KNa3H2O2Cl2 (Pm)

This crystal was derived from K2HOCl (P21/m; itself a constructed crystal) by replacing 75% of the K by Na in an ordered pattern.

Method
The geometry is from r2SCAN (our DFT code, 500 eV cutoff) under symmetry constraints. Single-point runs followed with the hybrid HSE06 (our DFT code). Values from PBEsol (our DFT code) follow a separate relaxation.

Computing times, on virtual CPUs of a shared AMD EPYC server
Method | k-points | One run
r2SCAN (our DFT code) | 5×7×4 | 78 s on 1 CPU
PBEsol (our DFT code) | 5×7×4 | 47 s on 1 CPU
r2SCAN+D3(BJ) (our DFT code) | 5×7×4 | 34 s on 1 CPU
DSH (VASP) | 3×4×2 | not given
HSE06 (our DFT code) | 3×4×2 | 56 s on 1 CPU
HSE06+BSE (VASP) | 4×6×3 | not given
One run is the wall time to compute the 10-atom cell from scratch, at fixed geometry with those k-points, plus any analysis of its bands, orbitals and charges, which differs between methods. One run of DSH (VASP) leaves out the run for its permittivity. Semilocal runs correct the energies, forces and stresses of HSE06 (our DFT code) for a coarse k-mesh, and a single run's time leaves them out. The time of a method with +BSE in its name includes its semilocal bands and screening, but not the run whose gap it borrows.

The HSE06 k-mesh is coarse, which can put its gap about 0.05 eV off.

Properties
Property | Method and value
Band gap (eV) | r2SCAN gives 4.59, HSE06 gives 5.55, PBEsol gives 3.77
Formation energy (eV/atom) | r2SCAN gives −1.693, PBEsol gives −1.558
Volume per atom (Å³) | r2SCAN gives 16.40, PBEsol gives 16.38
Mean static permittivity | r2SCAN gives 7.1, PBEsol gives 8.3

In r2SCAN the valence edge is mainly O p. The hybrid DSH in the program VASP disagrees on the band gap, giving 8.26 eV. Local-orbital LDA in the program SIESTA disagrees on the volume per atom, giving 15.08 Å³. Local-orbital PBEsol in the program CP2K has no result, as its relaxation didn't settle in 14 steps. Excitons were added by the Bethe-Salpeter equation (HSE06+BSE, in VASP), on PBEsol bands moved rigidly to the gap of HSE06. In tests, such excitons' binding energies lay up to 35% above those of published calculations. The ions are held still. In a polar crystal their screening weakens the real binding, at times severalfold if it is well under 1 eV. The equation's k-mesh and limited bands can put its refractive index 5% off, or 10% near the absorption edge. HSE06's gap is often 1 to 3 eV too narrow in a wide-gap crystal, and about 1 eV in a thin film, which puts the excitons too low by as much, and an index up to 15% too high. In HSE06+BSE, the lowest direct exciton's binding energy is 1.13 eV, the lowest bright exciton's energy is 4.42 eV and the mean refractive index at 589 nm is 1.72. The binding energy counts from the smallest direct gap, and that exciton is bright.

Stability
At 0 K, r2SCAN finds no imaginary vibration at the zone centre. Its r2SCAN energy of mixing from K2HOCl and Na2HOCl in the P21/m structure is +20 meV/atom.

Structure
The crystal is monoclinic (Pm). Its primitive cell in extended XYZ format, in Å:
10
Lattice="-1.6181 0 -5.7096 0 3.7664 0 7.564 0 -0.2195" pbc="T T T"
H 0.961 2.825 -3.733
H 4.844 0.942 -2.272
O 1.092 2.825 -4.688
O 4.658 0.942 -1.326
Cl 5.31 2.825 -4.21
Cl 0.881 0.942 -1.751
Na 3.091 2.825 -1.139
Na 6.299 2.825 -1.418
Na -0.348 0.942 -4.675
K 2.942 0.942 -4.433